Relaxed structures: P-3m1 CaZn2As2(0001) on P63/mmc BN(0001)

1 cell of CaZn2As2(0001) on 3 of BN(0001), with [2-1-10] along [1-100]; the film is strained by +4.9% and +4.9% in the plane and −2.6% along its normal. The learned potential PET-MAD placed the film on the substrate, for up to three pairs of terminations. DFT then relaxed up to 6 Å on each side of the interface, with the rest of the substrate held and the rest of the film rigid, and the same atoms of each slab alone.

The interface (8 As, 18 B, 4 Ca, 18 N and 8 Zn atoms), relaxed in r2SCAN+rVV10:
56
Lattice="0 4.3341 0 -3.7534 -2.1671 0 0 0 60.48" pbc="T T F"
B -3.737 -0.722 7.935
N -3.737 0.723 7.935
N -1.235 0.723 7.935
B -2.486 1.445 7.935
N -2.486 2.89 7.935
B -1.234 3.612 7.935
B -1.261 0.713 11.258
N -2.512 1.436 11.258
N -0.01 1.436 11.258
B -2.512 2.88 11.258
B -0.01 2.88 11.258
N -1.261 3.603 11.258
N -2.502 -1.445 14.627
B -1.251 -0.722 14.627
N -1.251 0.722 14.627
B -2.502 1.445 14.627
B 0 1.445 14.627
N 0 2.889 14.627
B -2.502 -1.445 17.862
N -1.251 -0.722 17.862
B -1.251 0.722 17.862
N -2.502 1.445 17.862
N 0 1.445 17.862
B 0 2.889 17.862
N -2.494 -1.436 21.207
B -3.744 -0.713 21.208
B -1.243 -0.713 21.207
N -3.744 0.732 21.208
N -1.243 0.732 21.207
B -2.493 1.454 21.208
N -0.003 1.474 24.52
B -2.51 -1.416 24.566
N -1.254 -0.693 24.609
B -3.753 0.748 24.566
B -1.253 0.756 24.567
N -2.505 1.474 24.564
Zn -1.237 -0.688 27.793
As -3.74 -0.688 28.149
Ca -2.487 1.483 30.028
As -1.233 -0.685 31.766
Zn -3.733 -0.686 32.484
Zn -1.226 -0.686 34.305
As -3.729 -0.685 35.029
Ca -2.478 1.482 36.787
As -1.228 -0.683 38.547
Zn -3.733 -0.686 39.268
Zn -1.226 -0.686 41.089
As -3.729 -0.685 41.813
Ca -2.478 1.482 43.571
As -1.228 -0.683 45.331
Zn -3.733 -0.686 46.052
Zn -1.226 -0.686 47.873
As -3.729 -0.685 48.585
Ca -2.474 1.486 50.336
As -1.229 -0.685 52.224
Zn -3.729 -0.685 52.545

The strained slab of P-3m1 CaZn2As2(0001) alone (8 As, 4 Ca and 8 Zn atoms), relaxed in r2SCAN+rVV10:
20
Lattice="0 4.3341 0 -3.7534 -2.1671 0 0 0 38.4" pbc="T T F"
Zn -1.239 -0.684 6.835
As -3.742 -0.686 7.146
Ca -2.494 1.482 9.04
As -1.234 -0.686 10.79
Zn -3.733 -0.686 11.503
Zn -1.226 -0.686 13.324
As -3.729 -0.685 14.048
Ca -2.478 1.482 15.806
As -1.228 -0.683 17.566
Zn -3.733 -0.686 18.287
Zn -1.226 -0.686 20.108
As -3.729 -0.685 20.832
Ca -2.478 1.482 22.59
As -1.228 -0.683 24.35
Zn -3.733 -0.686 25.071
Zn -1.226 -0.686 26.892
As -3.729 -0.685 27.604
Ca -2.474 1.486 29.355
As -1.229 -0.685 31.243
Zn -3.729 -0.685 31.564
